Relaxed structures from a DFT study of an O vacancy near the interface of monoclinic HfO2(001) on amorphous SiO2

They can include metastable forms and reference structures, such as a clean host or a free molecule. Learned potentials proposed many of the starting structures, and made any amorphous part.

A periodic cell (Hf100O355Si78, charge +2), relaxed in HSE06:
533
Lattice="11.5873 11.5557 0 -11.3424 11.5557 0 0 0 26.6217" pbc="T T T"
O 0.524 4.079 0.047
O -0.977 1.835 0.114
O 2.88 8.63 0.097
O -3.537 8.824 0.085
O 7.949 8.827 0.115
O -8.008 11.332 0.106
O 3.446 11.319 0.088
O -0.844 13.377 0.119
O 0.629 15.632 0.079
O 3.013 20.201 0.136
O 1.176 6.726 0.215
O 1.296 18.299 0.236
O -5.174 15.702 0.314
O 6.297 15.7 0.311
O -1.855 5.307 0.48
O 0.591 9.301 0.506
O 2.904 13.848 0.517
O -8.549 13.864 0.515
O -1.703 16.87 0.537
O -3.878 11.823 0.611
O 7.582 11.801 0.635
O 0.721 20.874 0.553
Hf -5.764 11.413 0.653
Hf 5.692 11.395 0.674
O -6.018 7.006 0.777
O 5.458 7.013 0.779
Hf 3.548 6.778 0.971
Hf -1.469 9.01 0.957
Hf 3.662 18.333 0.983
Hf -1.337 20.575 0.996
Hf 0.785 2.232 1.221
Hf 0.909 13.789 1.229
Hf -3.695 4.483 1.253
Hf -3.579 16.047 1.261
Hf -2.215 12.346 1.409
Hf 9.248 12.343 1.417
Hf -6.612 14.744 1.375
Hf 4.858 14.746 1.389
Hf 2.406 10.097 1.546
Hf 0.12 5.584 1.569
Hf -9.047 10.109 1.58
Hf 0.25 17.143 1.602
Hf -4.65 8.002 1.666
Hf 6.828 7.991 1.686
O 3.631 4.897 1.776
O -10.135 11.88 1.801
O 1.315 11.867 1.778
O -3.022 14.247 1.828
O 8.435 14.234 1.827
O 3.741 16.446 1.77
O -5.622 9.741 1.88
O 5.858 9.729 1.897
O -0.843 7.348 1.994
O -0.707 18.915 2.032
O -5.869 13.012 2.348
O -1.339 10.691 2.4
O 10.135 10.694 2.422
O 5.598 13.004 2.372
O 0.909 3.78 2.539
O -3.725 6.172 2.456
O -3.59 17.726 2.482
O -8.176 8.361 2.598
O 3.287 8.359 2.576
O 1.032 15.333 2.555
O -0.64 1.747 2.739
O -2.852 8.672 2.709
O 8.621 8.672 2.741
O -0.516 13.302 2.748
O 1.676 6.269 2.811
O -7.609 10.966 2.815
O 3.856 10.96 2.781
O -5.031 15.581 2.835
O 6.426 15.575 2.826
O 1.812 17.829 2.828
O -1.156 5.108 3.206
O -7.797 14.405 3.232
O 3.668 14.403 3.229
O -1.016 16.673 3.244
O 1.245 9.735 3.263
O -3.201 12.116 3.284
O 8.27 12.109 3.3
O 1.373 21.297 3.293
O -5.567 7.592 3.495
O 5.893 7.583 3.504
Hf 0.338 11.551 3.647
Hf 2.628 4.619 3.686
Hf -1.975 6.97 3.695
Hf 4.839 9.348 3.746
Hf -11.128 11.559 3.663
Hf -4.193 13.85 3.687
Hf 7.266 13.844 3.684
Hf 2.748 16.167 3.695
Hf -1.844 18.526 3.727
Hf -6.621 9.352 3.755
Hf -7.369 12.616 4.037
Hf 4.095 12.604 4.025
Hf -0.605 3.355 4.144
Hf 1.767 7.931 4.121
Hf -2.797 10.303 4.09
Hf 8.672 10.303 4.117
Hf 1.898 19.489 4.141
Hf -5.146 5.693 4.16
Hf -0.482 14.906 4.162
Hf -5.022 17.247 4.183
O -9.401 12.342 4.43
O 2.059 12.341 4.411
O -2.606 3.033 4.51
O 4.326 5.397 4.486
O -4.805 10.04 4.464
O 6.663 10.027 4.473
O -2.486 14.594 4.525
O 4.445 16.957 4.473
O -0.242 7.56 4.558
O -0.109 19.105 4.597
O -0.922 10.556 5.046
O -5.48 12.879 5.04
O 5.988 12.866 5.044
O 1.306 3.637 5.097
O -3.25 5.933 5.103
O 10.554 10.55 5.078
O 1.428 15.194 5.107
O -3.122 17.489 5.139
O 3.643 8.249 5.162
O -7.816 8.251 5.174
O -0.315 1.464 5.33
O 4.381 10.719 5.349
O -0.188 13.024 5.342
O 2.068 6.082 5.402
O -2.514 8.392 5.365
O -7.077 10.718 5.374
O -4.737 15.337 5.398
O 6.728 15.331 5.374
O 2.191 17.631 5.419
O -2.376 19.94 5.402
O -0.965 4.397 5.939
O 1.363 8.982 5.907
O -3.181 11.31 5.925
O -7.742 13.603 5.919
O 3.721 13.597 5.897
O 1.495 20.534 5.935
O -5.505 6.593 6.047
O 8.288 11.302 5.95
O -0.841 15.948 5.968
O 5.965 6.599 6.066
Hf 1.594 1.745 6.275
Hf -2.979 4.058 6.323
Hf -0.612 8.639 6.325
Hf -5.173 10.969 6.299
Hf 6.287 10.964 6.293
Hf 1.722 13.291 6.275
Hf -2.858 15.618 6.349
Hf 3.933 6.372 6.367
Hf 4.06 17.912 6.362
Hf -0.475 20.179 6.358
Hf 3.106 9.658 6.737
Hf -1.438 11.982 6.708
Hf 10.038 11.976 6.724
Hf -6.021 14.31 6.722
Hf 5.447 14.299 6.702
Hf 0.772 5.084 6.761
Hf -3.769 7.364 6.772
Hf -8.346 9.654 6.752
Hf 0.901 16.622 6.783
Hf -3.635 18.909 6.804
O 2.139 11.448 7.047
O 4.357 4.532 7.136
O -4.754 9.135 7.111
O 6.739 9.135 7.123
O -9.308 11.45 7.067
O 9.115 13.795 7.147
O 4.482 16.076 7.117
O -0.151 6.875 7.226
O -2.363 13.803 7.151
O 0.001 18.423 7.279
O -0.592 10.29 7.643
O 1.647 3.377 7.707
O -2.899 5.67 7.737
O -5.137 12.611 7.671
O 6.348 12.604 7.668
O 1.77 14.913 7.707
O -0.446 21.832 7.689
O -7.458 7.954 7.774
O 4.01 7.972 7.769
O -2.752 17.216 7.799
O 0.116 1.3 7.914
O 4.794 10.52 7.93
O 2.447 5.937 8.022
O -2.119 8.211 8.035
O -6.679 10.519 7.97
O 0.226 12.847 7.95
O -4.319 15.19 7.997
O 7.155 15.178 7.964
O 2.58 17.47 8.033
O -1.965 19.75 8.08
O 1.992 9.299 8.493
O -2.523 11.648 8.526
O 4.406 13.972 8.523
O 2.136 20.846 8.524
O -0.324 4.729 8.587
O 8.99 11.637 8.575
O -7.057 13.991 8.578
O -0.178 16.27 8.636
O -4.788 7.052 8.676
O 6.684 7.054 8.688
Hf 3.326 4.229 8.946
Hf 5.685 8.821 8.938
Hf -10.369 11.102 8.858
Hf 1.082 11.11 8.868
Hf -3.433 13.438 8.901
Hf 8.032 13.423 8.893
Hf 3.45 15.745 8.94
Hf -1.234 6.535 9.043
Hf -5.796 8.811 8.957
Hf -1.083 18.067 9.083
Hf 0.135 2.921 9.319
Hf -6.643 12.146 9.301
Hf 4.836 12.144 9.283
Hf -4.344 5.206 9.374
Hf 2.48 7.569 9.437
Hf -2.111 9.845 9.362
Hf 9.413 9.824 9.406
Hf 0.278 14.438 9.364
Hf -4.227 16.777 9.431
Hf 2.663 19.089 9.432
O -4.104 9.579 9.748
O -8.64 11.797 9.713
O 2.838 11.785 9.67
O 7.43 9.534 9.768
O 5.241 16.443 9.798
O -6.242 16.497 9.816
O -1.827 2.411 9.9
O 0.513 7.118 9.923
O -1.709 13.995 9.894
O 0.681 18.65 10.004
O -0.232 10.137 10.201
O 2.008 3.164 10.289
O -2.485 5.354 10.321
O -4.768 12.425 10.268
O 6.741 12.37 10.263
O 2.141 14.722 10.285
O -0.039 21.68 10.297
O 0.434 1.037 10.433
O -7.028 7.737 10.385
O 4.415 7.759 10.377
O -2.368 16.981 10.448
O 5.163 10.225 10.517
O 0.589 12.542 10.54
O 7.45 14.845 10.5
O -3.989 14.881 10.536
O 2.825 5.601 10.607
O -6.372 10.22 10.59
O 2.981 17.134 10.607
O -1.802 7.927 10.748
O -1.582 19.505 10.792
O 4.453 13.17 11.049
O 2.106 8.852 11.101
O -7.031 13.108 11.132
O 2.28 20.363 11.103
O -0.217 3.884 11.222
O -2.529 10.956 11.156
O 9.055 10.877 11.264
O -0.088 15.411 11.255
Hf -9.055 12.892 11.448
Hf -2.268 3.687 11.543
O -4.7 6.113 11.487
Hf 2.449 12.746 11.514
O -4.623 17.724 11.483
Hf 4.71 5.969 11.574
Hf 7.093 10.448 11.633
Hf -4.447 10.497 11.621
Hf -2.114 15.183 11.6
Hf 4.899 17.41 11.575
Hf 0.105 8.272 11.705
Hf 0.332 19.803 11.709
Hf -0.73 11.545 11.825
Hf 10.795 11.719 11.788
Hf 6.266 13.729 11.782
Hf -5.215 13.799 11.793
Hf 3.852 9.476 11.889
Hf 1.522 4.636 12.013
Hf -7.608 9.368 11.989
Hf 1.698 16.112 11.974
Hf -2.919 18.566 12.347
Hf -3.075 7.095 12.403
O -4.058 8.789 12.402
O 7.583 8.755 12.425
O -8.714 11.061 12.429
O 3.04 11.145 12.368
O -6.302 15.511 12.392
O 1.468 6.865 12.544
O 5.182 15.395 12.454
O 1.663 18.39 12.594
O -0.478 9.852 12.704
O 2.583 2.978 12.813
O -1.729 13.196 12.825
O 2.671 14.423 12.806
O 0.81 0.835 12.929
O -7.324 7.535 12.92
O -4.182 12.24 12.907
O 7.36 12.241 12.888
O 9.792 13.214 12.855
O 0.208 21.656 12.865
O -2.147 5.023 13.031
O 3.996 7.72 12.993
O -3.713 14.643 13.049
O 7.765 14.646 13.001
O 5.488 10.529 13.073
O -6.183 10.618 13.142
O 0.803 12.193 13.138
O -1.931 16.528 13.101
O 3.296 5.392 13.247
O -0.981 7.121 13.187
O 3.452 16.798 13.199
O -0.799 18.685 13.2
Si -10.018 10.873 13.522
Si 4.115 14.707 13.509
Si -7.32 14.859 13.503
O 0.436 4.804 13.63
Si 2.712 6.884 13.576
O 4.903 13.178 13.572
O -6.458 13.362 13.586
O 0.646 16.326 13.637
Si 2.963 18.299 13.551
Si -3.12 13.261 13.666
Si 8.377 13.297 13.65
Si -0.908 5.619 13.914
Si -0.671 17.171 13.899
O 2.331 20.84 13.876
Si 5.146 11.635 14.211
Si -6.366 11.81 14.227
O 1.569 9.789 14.25
O -3.365 18.379 14.325
O -3.396 7 14.376
Si 0.81 11.259 14.449
O 2.27 7.38 15.05
O 3.929 11.016 15.029
O -7.768 11.69 14.981
O 3.99 15.052 15.042
O -7.354 15.247 15.023
O -0.69 11.015 15.063
O -10.199 11.229 15.142
O 2.776 18.678 15.111
O -3.206 13.22 15.289
O 8.296 13.3 15.271
O -5.302 11.805 15.428
O 6.228 11.875 15.376
Si 2.191 20.169 15.363
O -1.125 5.381 15.497
Si 1.587 8.776 15.529
O -0.781 17.046 15.541
O -2.528 9.146 15.657
O 1.643 11.933 15.687
Si -3.269 7.694 15.807
Si -3.234 18.782 15.843
O 0.66 20.004 15.833
O 0.049 8.647 15.986
Si -8.844 11.158 16.036
Si -1.113 9.794 16.054
O -1.956 19.805 16.052
Si 6.973 13.017 16.222
Si 2.907 11.089 16.258
Si -4.504 12.924 16.271
O -4.747 7.862 16.421
O 6.785 7.87 16.441
O -8.629 9.579 16.393
O -5.374 14.286 16.488
O 6.083 14.369 16.452
Si 4.648 15.146 16.496
Si -6.744 15.161 16.499
O 2.46 9.568 16.648
O 4.691 16.731 16.801
Si -0.582 19.988 16.814
O 4.8 5.144 16.918
O -2.838 17.595 16.935
Si -1.271 5.814 17.041
O -2.48 6.879 16.989
Si -1.321 17.116 17.038
O -8.758 11.97 17.387
O -7.913 14.501 17.379
O 0.104 6.496 17.548
O -1.169 10.392 17.538
O 3.568 11.832 17.513
O 3.595 14.484 17.514
O 4.539 7.715 17.635
O -7.005 7.751 17.57
O -4.185 12.304 17.725
O 7.299 12.387 17.67
O -0.29 18.441 17.674
Si -5.482 8.313 17.767
Si 6.031 8.349 17.777
O 6.264 9.939 17.802
O -0.643 21.23 17.795
O -5.206 9.89 17.905
O 2.44 17.809 17.904
Si 4.087 17.793 17.86
Si 4.15 6.17 17.992
O -1.535 4.612 18.131
O 2.572 5.967 18.142
O -1.132 15.973 18.146
Si -8.506 13.304 18.255
Si 3.217 13.167 18.356
Si 7.056 11.088 18.625
O 1.648 13.139 18.707
Si 1.111 18.123 18.735
O 1.391 2.108 18.837
Si 1.124 6.284 18.774
Si -4.456 11.049 18.751
Si 10.163 10.509 19.103
Si -1.396 10.611 19.107
O 8.557 10.629 19.081
O -4.995 7.639 19.165
O 6.606 7.776 19.192
O 10.941 11.916 19.157
O 4.719 17.331 19.273
O 4.882 5.784 19.372
O -3.002 10.666 19.367
O -7.416 13.022 19.381
O -0.645 11.98 19.536
O 1.217 19.477 19.534
Si -0.907 4.342 19.629
O 4.157 13.188 19.647
O 0.547 5.066 19.673
O 1.23 7.619 19.655
Si -0.58 15.866 19.712
O 0.67 16.905 19.653
Si 0.254 1.538 19.832
O -0.71 9.406 19.943
O 6.095 11.366 19.886
Si 0.578 12.959 19.909
O -0.745 2.783 20.033
Si -5.571 6.404 20.028
O -5.503 11.335 19.95
Si 6.103 6.533 20.1
O -0.089 14.415 20.122
O -4.361 5.366 20.243
O -3.989 17.099 20.293
O -0.673 21.155 20.343
Si 0.709 8.862 20.511
O 1.855 10.021 20.45
O -9.632 10.158 20.5
Si -6.594 12.344 20.578
Si 0.814 20.578 20.64
Si 5.005 12.274 20.666
O -1.856 4.956 20.78
O -1.616 16.36 20.829
O 1.391 12.455 21.225
O -10.322 12.553 21.175
O -5.666 13.439 21.291
Si -3.311 5.041 21.44
O -6.15 6.806 21.488
O 3.878 11.428 21.501
O -7.746 11.694 21.547
O 5.938 13.253 21.521
Si -3.067 16.568 21.506
O 5.499 6.934 21.554
Si 2.275 11.123 21.578
Si -9.33 11.32 21.605
O 5.262 15.727 22.02
O -6.157 15.861 21.97
O 0.528 8.44 22.064
O -3.667 15.149 22.053
O 7.801 15.173 22.102
O 0.802 19.994 22.137
Si -5.189 14.603 22.275
Si 6.322 14.551 22.373
O -3.318 6.247 22.542
Si 5.03 5.788 22.603
Si 5.079 17.237 22.594
O -3.036 17.713 22.669
O 1.802 10.512 23.018
O -9.786 10.678 23.044
O 3.541 5.912 23.149
O 3.599 17.362 23.155
Si 0.775 9.288 23.416
Si 0.904 20.915 23.471
O -5.508 5.845 23.85
O -5.365 13.97 23.765
Si -4.114 6.627 23.916
O 6.174 14.024 23.904
O -5.323 17.41 23.876
O -0.636 9.823 23.962
Si -3.918 18.162 23.98
O -0.56 21.345 23.966
O -4.393 8.181 24.219
O 7.163 8.171 24.237
O -1.214 12.247 24.336
O 10.276 12.237 24.34
O -0.23 2.975 24.419
O 1.724 4.644 24.352
O -0.16 14.543 24.439
O 1.833 16.149 24.407
O -3.157 10.378 24.474
O 8.292 10.415 24.51
Si 3.221 5.171 24.565
O 1.345 8.354 24.6
O -7.849 12.981 24.58
O 3.655 12.986 24.594
Si 3.321 16.699 24.612
O -0.722 5.506 24.739
O 1.507 20.012 24.652
Si -1.64 10.75 24.798
Si 9.819 10.755 24.817
Si -6.553 13.966 24.845
O -0.602 17.075 24.775
Si 4.934 13.977 24.914
O -7.177 15.442 24.875
O 4.278 15.439 24.98
Si 0.341 4.349 25.056
Si 0.437 15.896 25.091
Si -0.372 1.61 25.22
O -3.287 6.037 25.175
Si -0.261 13.16 25.217
Si -4.19 9.407 25.269
Si 7.293 9.404 25.298
O -3.163 17.586 25.29
Si -1.78 6.216 25.725
O -5.506 10.215 25.692
O 5.956 10.179 25.72
O -10.216 12.639 25.71
O 1.25 12.641 25.67
O 3.445 6.169 25.753
Si -1.637 17.781 25.788
O 3.539 17.756 25.75
O -1.324 7.718 25.994
Si 2.884 12.649 25.981
Si -8.575 12.654 25.991
O -1.179 19.285 26.029
Si 1.384 8.201 26.198
Si 1.515 19.782 26.241
O -6.125 13.385 26.319
O -1.492 10.752 26.417
O 9.984 10.756 26.434
O 5.341 13.369 26.379
